Relaxed structures from a DFT study of a regular Si-Si bond near the interface of Si4O5N2 on Si(001)

They can include metastable forms and reference structures, such as a clean host or a free molecule. Learned potentials proposed many of the starting structures, and made any amorphous part.

A reaction's end (H7N22O54Si154, charge +1), relaxed in r2SCAN:
237
Lattice="11.5491 0 0 0 11.5491 0 -0.5436 -0.5228 28.8671" pbc="T T T"
O 10.914 7.291 0.136
O 0.408 11.349 0.28
O 3.32 11.309 0.314
Si 9.291 3.83 0.546
Si 10.311 11.412 0.473
O 5.142 5.964 0.618
Si 4.538 7.493 0.579
Si 4.958 11.192 0.608
Si 5.138 3.048 0.671
Si 2.164 3.568 0.671
Si 9.474 7.457 0.977
Si 2.247 7.592 0.957
Si 1.854 11.344 1.101
Si 9.573 1.785 1.786
H 5.639 4.045 1.854
O 5.479 7.971 1.852
Si 9.565 9.58 1.942
Si 1.8 5.547 2.012
Si 5.476 1.383 2.166
Si 1.834 1.819 2.223
Si 9.425 5.522 2.193
Si 5.521 5.6 2.197
Si 5.531 9.591 2.286
Si 1.825 9.415 2.356
Si 7.599 1.731 3.244
Si 11.351 1.857 3.403
Si 11.422 5.569 3.43
Si 7.626 9.642 3.367
Si 7.504 5.654 3.475
Si 11.347 9.454 3.499
Si 3.679 1.732 3.635
Si 3.612 5.609 3.55
Si 3.684 9.568 3.732
Si 7.501 3.655 4.732
Si 7.537 7.65 4.748
Si 7.578 -0.066 4.795
Si 11.387 3.704 4.849
Si 11.366 7.51 4.813
Si 11.367 11.447 4.772
Si 3.711 3.699 4.914
Si 3.69 7.547 4.915
Si 3.642 11.45 5.049
Si 1.666 -0.109 6.25
Si 9.477 -0.104 6.176
Si 1.75 3.69 6.232
Si 5.653 3.685 6.216
Si 9.425 3.707 6.158
Si 1.727 7.549 6.21
Si 5.653 7.566 6.196
Si 9.439 7.552 6.165
Si 5.662 11.431 6.212
Si 9.428 5.633 7.544
Si 1.709 9.491 7.547
Si 9.456 9.499 7.522
Si 1.732 1.787 7.607
Si 5.633 1.772 7.586
Si 9.459 1.795 7.559
Si 1.749 5.632 7.582
Si 5.657 5.635 7.557
Si 5.626 9.495 7.556
Si 3.687 1.76 8.915
Si 7.544 1.766 8.937
Si 3.704 5.64 8.916
Si 11.361 5.635 8.93
Si 3.655 9.506 8.872
Si 7.546 9.5 8.913
Si 11.363 9.502 8.917
Si 11.37 1.787 8.951
Si 7.543 5.636 8.951
Si 3.667 -0.158 10.282
Si -0.167 -0.145 10.317
Si 7.531 -0.149 10.32
Si -0.169 3.699 10.294
Si 3.692 3.683 10.258
Si 7.529 3.686 10.273
Si -0.168 7.595 10.272
Si 3.667 7.604 10.252
Si 7.539 7.591 10.28
Si 9.443 3.649 11.616
Si 1.778 3.663 11.632
Si 5.605 3.691 11.626
Si 9.469 7.613 11.629
Si 5.59 7.667 11.607
Si 1.773 -0.16 11.687
Si 5.572 -0.152 11.661
Si 9.462 -0.144 11.683
Si 1.754 7.567 11.652
Si 9.486 5.619 12.839
Si 5.543 5.701 12.844
Si 5.57 1.765 13.015
Si 1.762 5.592 12.958
Si 1.755 1.763 13.06
Si 9.449 1.768 13.057
Si 1.811 9.47 13.076
Si 5.622 9.531 13.108
Si 9.456 9.502 13.072
Si 7.521 5.78 14.039
Si -0.207 5.441 14.244
Si 3.7 5.678 14.304
Si -0.176 1.714 14.439
Si 7.486 1.73 14.38
Si 3.682 1.819 14.436
Si -0.144 9.426 14.394
Si 3.72 9.466 14.524
Si 7.562 9.632 14.511
Si 7.332 3.863 15.282
Si -0.119 7.368 15.519
Si 7.533 7.555 15.585
Si 3.618 3.813 15.744
Si -0.176 -0.233 15.806
Si 3.744 -0.095 15.815
Si -0.257 3.617 15.833
Si 3.738 7.479 15.867
Si 7.628 -0.01 16.055
Si 9.072 3.86 16.743
Si 5.629 4.449 16.799
Si 9.492 7.088 16.765
Si 5.783 6.803 16.941
Si 1.688 6.882 16.922
Si 1.756 0.179 17.021
H 1.737 1.677 17.033
Si 1.709 4.375 17.062
Si 5.588 -0.039 17.311
N 9.291 5.432 17.398
Si 9.688 -0.039 17.473
O 8.311 2.763 17.778
O 1.371 7.846 18.221
O 5.369 10.111 18.206
O 6.048 3.956 18.345
N 5.66 1.344 18.432
N 9.78 7.634 18.405
O 10.25 1.116 18.53
O 1.99 3.71 18.546
O 6.281 6.978 18.5
O 9.477 10.235 18.456
Si 6.909 2.602 18.608
Si 9.707 6.005 18.934
Si 1.852 -0.055 19.356
O 11.137 5.436 19.444
Si 9.391 8.934 19.413
Si 4.432 9.936 19.548
N 3.567 -0.106 19.616
O 3.419 8.663 19.556
Si 1.81 8.372 19.679
Si 4.548 1.318 19.793
N 1.053 1.485 19.948
Si 7.139 7.058 19.875
Si 10.876 1.32 20.032
Si 1.93 3.036 20.025
N 7.803 8.66 20.006
N 1.19 9.989 20.046
O 7.41 2.321 20.113
N 8.486 5.917 20.108
N 3.491 2.524 20.571
O 1.358 7.098 20.671
O 7.564 -0.305 20.799
Si 0.45 5.697 20.801
O 10.373 9.022 20.757
O 5.416 9.699 20.81
O 10.614 -0.006 20.914
O 10.153 2.502 20.885
H 6.15 6.828 20.928
O 1.33 4.292 20.968
Si 7.02 9.742 21.058
Si 7.055 1.181 21.234
Si -0.098 10.188 21.17
N 5.374 1.155 21.35
Si 9.015 5.635 21.71
N 10.749 5.861 22.011
H 2.902 0.527 22.092
Si 3.884 1.614 22.07
O 8.624 4.151 22.219
Si 9.259 2.669 22.251
O 8.009 1.643 22.456
O 8.105 6.68 22.552
O 7.323 9.268 22.595
O 0.551 10.349 22.662
O 5.646 7.419 23.349
Si 7.236 7.81 23.295
O 10.189 2.456 23.549
O 3.95 2.049 23.649
H 1.271 4.736 23.709
Si 10.961 6.157 23.694
O 10.807 7.744 24.047
Si 1.019 10.878 24.144
H 7.062 4.394 24.306
N 0.86 5.454 24.291
O 3.227 8.091 24.327
O 2.527 -0.083 24.369
O 9.658 5.53 24.456
O 0.067 0.546 24.6
Si 4.71 7.515 24.661
Si 3.586 1.032 24.902
Si 10.508 1.667 24.914
N 7.841 7.742 24.901
N 0.887 9.48 25.123
N 7.112 4.945 25.153
Si 8.388 6.083 25.295
Si 10.911 8.752 25.317
O 4.92 0.268 25.417
O 4.599 6.034 25.362
O 9.798 9.916 25.404
Si 2.198 8.492 25.537
O 9.229 0.93 25.588
N 5.388 8.623 25.794
Si 1.334 5.544 25.943
O 11.055 2.768 25.956
Si 7.072 8.828 26.008
N 7.289 10.548 25.998
O 3.036 1.938 26.136
Si 5.736 5.154 26.142
O 1.809 7.065 26.209
Si 8.917 11.019 26.214
O 2.467 4.471 26.392
Si 5.954 -0.092 26.626
O 10.875 7.911 26.695
O 2.966 9.348 26.668
N 5.093 3.677 26.769
N 8.859 6.151 26.927
Si 3.398 3.291 26.979
N -0.01 5.248 26.99
Si 4.475 9.093 27.147
O 6.543 1.296 27.246
Si -0.421 3.61 27.321
O 6.286 6.019 27.415
Si 10.449 6.51 27.397
O 7.447 8.379 27.533
O 9.235 11.007 27.812
Si 6.088 2.736 27.854
Si 7.621 6.794 27.927
N 5.118 10.531 27.868
O 0.669 2.856 28.241
O 9.8 3.556 28.214
O 4.438 7.875 28.208
H 1.168 7.323 28.481
O 7.346 3.455 28.565
N 3.166 2.989 28.72

A reaction's end (H7N22O54Si154, charge +1), relaxed in HSE06:
237
Lattice="11.5491 0 0 0 11.5491 0 -0.5436 -0.5228 28.8671" pbc="T T T"
H 5.972 2.653 0.012
O 10.924 7.282 0.161
O 3.305 11.343 0.32
O 0.392 11.373 0.304
Si 10.299 11.419 0.503
Si 9.308 3.826 0.58
O 5.16 6.054 0.594
Si 4.942 11.266 0.608
Si 2.146 3.588 0.685
Si 4.57 7.566 0.655
Si 5.001 3.323 1.042
Si 9.487 7.464 1
Si 2.27 7.604 1.018
Si 1.844 11.366 1.114
Si 9.559 1.783 1.826
O 5.537 8.085 1.859
Si 1.79 5.552 2.042
Si 9.566 9.589 1.97
Si 5.498 5.333 2.06
Si 5.454 1.428 2.204
Si 1.825 1.834 2.245
Si 9.399 5.526 2.214
Si 5.538 9.681 2.291
Si 1.817 9.441 2.378
Si 7.583 1.736 3.283
Si 11.344 1.863 3.431
Si 7.428 5.612 3.435
Si 11.405 5.569 3.445
Si 7.624 9.664 3.389
Si 3.645 5.571 3.52
Si 11.344 9.465 3.525
Si 3.657 1.725 3.68
Si 3.686 9.584 3.738
Si 7.504 7.627 4.711
Si 7.578 -0.061 4.827
Si 7.493 3.657 4.752
Si 11.355 7.51 4.823
Si 11.359 11.452 4.796
Si 3.697 3.7 4.937
Si 11.375 3.711 4.871
Si 3.699 7.532 4.879
Si 3.628 11.44 5.083
Si 9.408 7.542 6.147
Si 9.473 -0.098 6.202
Si 5.643 3.681 6.232
Si 9.414 3.71 6.176
Si 1.735 7.54 6.193
Si 5.642 7.563 6.187
Si 5.656 11.433 6.232
Si 1.653 -0.111 6.275
Si 1.739 3.693 6.25
Si 9.417 5.639 7.549
Si 1.704 9.476 7.547
Si 9.441 9.487 7.518
Si 1.722 1.789 7.623
Si 5.625 1.772 7.603
Si 9.452 1.8 7.579
Si 1.743 5.638 7.588
Si 5.647 5.638 7.561
Si 5.617 9.487 7.558
Si 3.678 1.759 8.928
Si 3.697 5.641 8.922
Si 11.351 5.641 8.933
Si 3.647 9.501 8.875
Si 7.536 9.496 8.916
Si 11.352 9.49 8.912
Si 7.536 1.765 8.951
Si 11.362 1.787 8.966
Si 7.532 5.639 8.956
Si -0.175 -0.155 10.316
Si 3.659 -0.163 10.288
Si 7.523 -0.154 10.325
Si -0.176 3.704 10.299
Si 3.684 3.684 10.264
Si 7.521 3.689 10.279
Si -0.178 7.594 10.28
Si 3.659 7.604 10.259
Si 7.53 7.59 10.286
Si 1.771 3.666 11.637
Si 5.597 3.69 11.63
Si 9.436 3.651 11.619
Si 9.46 7.614 11.634
Si 5.581 7.668 11.612
Si 1.763 -0.165 11.69
Si 5.564 -0.155 11.665
Si 9.455 -0.149 11.686
Si 1.746 7.567 11.657
Si 9.48 5.621 12.842
Si 5.535 5.7 12.843
Si 5.563 1.764 13.016
Si 1.755 5.594 12.962
Si 1.746 1.763 13.059
Si 9.443 1.768 13.056
Si 1.803 9.468 13.082
Si 5.615 9.529 13.114
Si 9.447 9.501 13.079
Si 7.513 5.779 14.035
Si -0.214 5.444 14.247
Si 3.696 5.676 14.304
Si -0.184 1.717 14.438
Si 7.479 1.728 14.38
Si 3.674 1.817 14.434
Si -0.153 9.425 14.399
Si 3.712 9.462 14.527
Si 7.553 9.63 14.517
Si 7.328 3.865 15.28
Si -0.125 7.367 15.527
Si 7.527 7.547 15.582
Si 3.611 3.813 15.74
Si -0.185 -0.228 15.805
Si 3.733 -0.096 15.814
Si -0.267 3.622 15.829
Si 3.738 7.471 15.866
Si 7.616 -0.008 16.057
Si 9.063 3.862 16.746
Si 5.622 4.447 16.792
Si 9.482 7.079 16.767
Si 5.783 6.797 16.944
Si 1.69 6.875 16.918
Si 1.746 0.194 17.016
H 1.727 1.693 17.011
Si 1.702 4.374 17.055
Si 5.571 -0.035 17.316
N 9.289 5.429 17.412
Si 9.677 -0.037 17.471
O 8.294 2.759 17.768
O 1.391 7.83 18.227
O 5.354 10.121 18.214
O 6.034 3.948 18.335
N 5.643 1.347 18.432
N 9.756 7.637 18.403
O 9.464 10.234 18.447
O 10.239 1.111 18.534
O 1.974 3.716 18.542
O 6.288 6.977 18.5
Si 6.896 2.598 18.601
Si 9.696 6.015 18.944
Si 1.844 -0.047 19.351
Si 9.382 8.941 19.411
O 11.123 5.456 19.465
N 3.556 -0.097 19.619
O 3.417 8.672 19.572
Si 4.423 9.947 19.557
Si 1.812 8.373 19.681
Si 4.535 1.326 19.793
N 1.044 1.491 19.942
Si 7.139 7.07 19.878
Si 10.869 1.315 20.032
Si 1.916 3.045 20.019
N 7.798 8.672 20.015
N 1.189 9.991 20.038
O 7.399 2.311 20.103
N 8.485 5.934 20.125
N 3.474 2.529 20.568
O 1.353 7.108 20.68
O 10.375 9.028 20.744
O 7.548 -0.302 20.836
Si 0.444 5.709 20.812
O 5.408 9.71 20.816
O 10.62 -0.01 20.912
O 10.144 2.483 20.898
H 6.145 6.845 20.932
O 1.322 4.302 20.965
Si 7.009 9.742 21.072
Si 7.037 1.189 21.236
Si -0.095 10.187 21.164
N 5.358 1.174 21.347
Si 9.016 5.641 21.723
N 10.749 5.871 22.034
H 2.894 0.53 22.095
Si 3.867 1.625 22.066
O 8.637 4.152 22.218
Si 9.248 2.664 22.256
O 7.981 1.663 22.458
O 8.089 6.665 22.572
O 7.303 9.249 22.604
O 0.551 10.348 22.659
Si 7.219 7.796 23.306
O 5.632 7.409 23.373
O 3.926 2.065 23.645
O 10.161 2.435 23.564
H 1.305 4.777 23.713
Si 10.953 6.146 23.721
O 10.791 7.727 24.09
Si 1.006 10.874 24.144
N 0.849 5.441 24.322
O 3.225 8.083 24.345
O 2.5 -0.053 24.377
H 7.039 4.394 24.36
O 9.642 5.519 24.469
O 0.042 0.528 24.605
Si 4.706 7.522 24.688
Si 3.576 1.046 24.897
Si 10.492 1.652 24.927
N 7.817 7.726 24.916
N 0.885 9.472 25.12
N 7.112 4.926 25.217
Si 8.386 6.082 25.32
Si 10.916 8.741 25.348
O 4.914 0.26 25.37
O 4.605 6.043 25.397
O 9.796 9.894 25.456
O 9.224 0.911 25.612
Si 2.195 8.488 25.55
N 5.377 8.632 25.821
O 11.036 2.754 25.969
Si 1.339 5.536 25.969
Si 7.064 8.822 26.021
N 7.287 10.537 25.992
O 3.091 1.946 26.164
Si 5.739 5.192 26.193
O 1.818 7.059 26.224
Si 8.913 11.005 26.245
O 2.477 4.463 26.422
Si 5.943 -0.102 26.575
O 10.905 7.905 26.728
O 2.957 9.367 26.661
N 5.096 3.708 26.846
N 8.872 6.168 26.945
Si 3.393 3.287 27.043
N -0.011 5.238 27.006
O 6.575 1.314 27.116
Si 4.458 9.128 27.169
Si -0.425 3.599 27.33
O 6.306 6.049 27.449
Si 10.464 6.509 27.424
O 7.457 8.396 27.543
Si 6.204 2.752 27.706
O 9.205 11.009 27.846
N 5.101 10.59 27.855
Si 7.645 6.823 27.951
O 0.681 2.856 28.237
O 9.803 3.534 28.233
O 4.402 7.945 28.251
H 1.209 7.301 28.527
O 7.35 3.422 28.579
N 3.172 3.005 28.767

A reaction's end (H7N22O54Si154, charge +1), relaxed in HSE06:
237
Lattice="11.5491 0 0 0 11.5491 0 -0.5436 -0.5228 28.8671" pbc="T T T"
O 10.894 7.279 0.143
O 3.305 11.324 0.333
O 0.393 11.354 0.314
Si 10.304 11.393 0.502
O 5.159 6.041 0.612
Si 4.944 11.253 0.626
Si 2.244 3.564 0.671
Si 9.414 3.807 0.672
Si 4.572 7.549 0.667
Si 5.242 3.327 0.85
Si 9.465 7.459 0.993
Si 2.274 7.59 1.031
Si 1.848 11.35 1.127
Si 9.547 1.734 1.85
O 5.553 8.084 1.849
Si 1.818 5.526 2.037
Si 9.558 9.577 1.98
Si 5.493 1.469 2.123
Si 5.482 5.277 2.067
Si 1.853 1.829 2.233
Si 9.378 5.546 2.253
Si 5.533 9.672 2.3
Si 1.822 9.427 2.389
Si 7.569 1.722 3.289
Si 11.371 1.868 3.423
Si 7.393 5.611 3.45
Si 11.424 5.557 3.438
Si 7.617 9.656 3.4
Si 3.655 5.569 3.531
Si 11.346 9.455 3.526
Si 3.709 1.735 3.633
Si 3.691 9.573 3.75
Si 7.508 7.622 4.724
Si 7.588 -0.069 4.836
Si 7.5 3.651 4.756
Si 11.361 7.5 4.823
Si 11.367 11.45 4.79
Si 3.707 3.689 4.928
Si 11.379 3.707 4.873
Si 3.705 7.524 4.889
Si 3.651 -0.091 5.055
Si 9.485 -0.1 6.203
Si 1.751 3.687 6.245
Si 5.646 3.674 6.233
Si 9.418 3.703 6.178
Si 1.741 7.536 6.197
Si 9.416 7.535 6.15
Si 5.647 7.56 6.198
Si 5.662 11.43 6.233
Si 1.675 -0.105 6.255
Si 1.713 9.482 7.537
Si 9.452 9.484 7.518
Si 1.727 1.785 7.62
Si 5.631 1.768 7.606
Si 9.459 1.795 7.582
Si 1.749 5.632 7.586
Si 5.653 5.631 7.564
Si 9.423 5.633 7.552
Si 5.623 9.486 7.562
Si 3.682 1.756 8.927
Si 3.702 5.637 8.923
Si 11.359 5.636 8.934
Si 3.652 9.501 8.874
Si 7.545 9.495 8.916
Si 11.365 9.492 8.909
Si 7.542 1.762 8.953
Si 11.37 1.784 8.967
Si 7.538 5.635 8.959
Si -0.169 -0.157 10.318
Si 3.663 -0.165 10.289
Si 7.53 -0.157 10.327
Si -0.17 3.7 10.3
Si 3.689 3.681 10.264
Si 7.527 3.686 10.282
Si -0.168 7.593 10.276
Si 3.663 7.602 10.257
Si 7.537 7.588 10.286
Si 9.442 3.649 11.621
Si 1.776 3.664 11.639
Si 5.602 3.687 11.631
Si 9.468 7.614 11.632
Si 5.586 7.667 11.61
Si 1.768 -0.166 11.692
Si 5.569 -0.157 11.665
Si 9.461 -0.15 11.688
Si 1.751 7.566 11.658
Si 9.487 5.62 12.841
Si 5.54 5.699 12.842
Si 5.567 1.762 13.018
Si 1.76 5.593 12.963
Si 1.751 1.761 13.061
Si 9.448 1.766 13.058
Si 1.806 9.467 13.083
Si 5.619 9.527 13.114
Si 9.452 9.499 13.08
Si 7.518 5.779 14.034
Si -0.209 5.445 14.248
Si 3.7 5.675 14.304
Si -0.179 1.717 14.441
Si 7.483 1.727 14.381
Si 3.678 1.815 14.437
Si -0.149 9.425 14.403
Si 3.716 9.461 14.528
Si 7.558 9.63 14.517
Si 7.331 3.864 15.279
Si -0.121 7.367 15.53
Si 7.531 7.546 15.581
Si 3.615 3.812 15.741
Si -0.182 -0.227 15.808
Si 3.735 -0.098 15.817
Si -0.263 3.622 15.832
Si 3.741 7.47 15.865
Si 7.619 -0.009 16.059
Si 9.065 3.862 16.745
Si 5.626 4.447 16.791
Si 9.484 7.079 16.768
Si 5.785 6.798 16.942
Si 1.694 6.876 16.922
Si 1.748 0.192 17.021
H 1.732 1.692 17.018
Si 1.706 4.374 17.058
Si 5.574 -0.036 17.318
N 9.287 5.429 17.413
Si 9.68 -0.033 17.475
O 8.296 2.759 17.768
O 1.395 7.833 18.23
O 5.357 10.121 18.219
O 6.038 3.949 18.336
N 5.646 1.348 18.433
N 9.756 7.637 18.405
O 9.47 10.235 18.45
O 10.238 1.115 18.541
O 1.977 3.715 18.546
O 6.286 6.981 18.5
Si 6.899 2.599 18.601
Si 9.693 6.014 18.944
Si 1.845 -0.047 19.357
Si 9.384 8.942 19.412
O 11.12 5.453 19.463
N 3.558 -0.097 19.62
O 3.419 8.673 19.58
Si 4.426 9.948 19.561
Si 1.814 8.374 19.686
Si 4.537 1.327 19.792
N 1.044 1.491 19.947
Si 7.136 7.074 19.876
Si 10.87 1.317 20.038
Si 1.918 3.044 20.023
N 7.8 8.674 20.015
N 1.191 9.991 20.047
O 7.404 2.314 20.104
N 8.479 5.935 20.125
N 3.476 2.527 20.572
O 1.351 7.106 20.681
O 10.375 9.028 20.747
O 7.555 -0.299 20.834
Si 0.441 5.708 20.809
O 5.412 9.713 20.82
O 10.617 -0.009 20.915
O 10.15 2.484 20.913
H 6.144 6.85 20.932
O 1.32 4.302 20.966
Si 7.014 9.746 21.072
Si 7.041 1.191 21.235
Si -0.097 10.188 21.17
N 5.362 1.171 21.345
Si 9.009 5.642 21.721
N 10.742 5.873 22.027
H 2.898 0.52 22.092
Si 3.87 1.615 22.067
O 8.635 4.155 22.226
Si 9.249 2.667 22.266
O 7.983 1.664 22.461
O 8.085 6.664 22.581
O 7.315 9.256 22.605
O 0.539 10.357 22.669
Si 7.218 7.805 23.306
O 5.627 7.434 23.366
O 3.936 2.048 23.645
O 10.15 2.447 23.586
H 1.305 4.811 23.701
Si 10.948 6.171 23.707
O 10.778 7.757 24.047
Si 0.995 10.882 24.154
N 0.842 5.468 24.312
O 3.208 8.091 24.346
O 2.496 -0.062 24.376
H 7.06 4.365 24.351
O 9.649 5.547 24.481
O 0.034 0.539 24.623
Si 4.693 7.53 24.678
Si 3.566 1.045 24.905
Si 10.476 1.654 24.945
N 7.809 7.733 24.924
N 0.861 9.48 25.132
N 7.112 4.918 25.196
Si 8.37 6.086 25.309
Si 10.887 8.748 25.326
O 4.899 0.279 25.424
O 4.597 6.04 25.359
O 9.769 9.903 25.445
O 9.2 0.916 25.621
Si 2.178 8.5 25.552
N 5.362 8.625 25.825
O 10.993 2.749 26.011
Si 1.333 5.553 25.958
Si 7.043 8.833 26.026
N 7.261 10.552 26.029
O 3.027 1.959 26.131
Si 5.712 5.162 26.15
O 1.79 7.077 26.229
Si 8.892 11.009 26.251
O 2.466 4.479 26.396
Si 5.912 -0.093 26.645
O 10.829 7.874 26.683
O 2.944 9.369 26.665
N 5.08 3.681 26.767
Si 3.381 3.292 27.009
N -0.009 5.238 27.003
N 8.834 6.087 26.96
Si 4.438 9.103 27.179
O 6.471 1.3 27.296
Si -0.356 3.596 27.356
O 6.286 6.011 27.425
Si 10.438 6.484 27.413
O 7.454 8.375 27.536
H 7.97 4.041 27.567
O 9.214 11.003 27.846
Si 6.032 2.747 27.868
Si 7.608 6.806 27.947
N 5.089 10.541 27.881
O 0.773 2.848 28.211
O 4.38 7.898 28.234
O 7.537 3.495 28.262
O 9.927 3.565 28.356
H 1.201 7.288 28.544
N 3.24 3.001 28.733
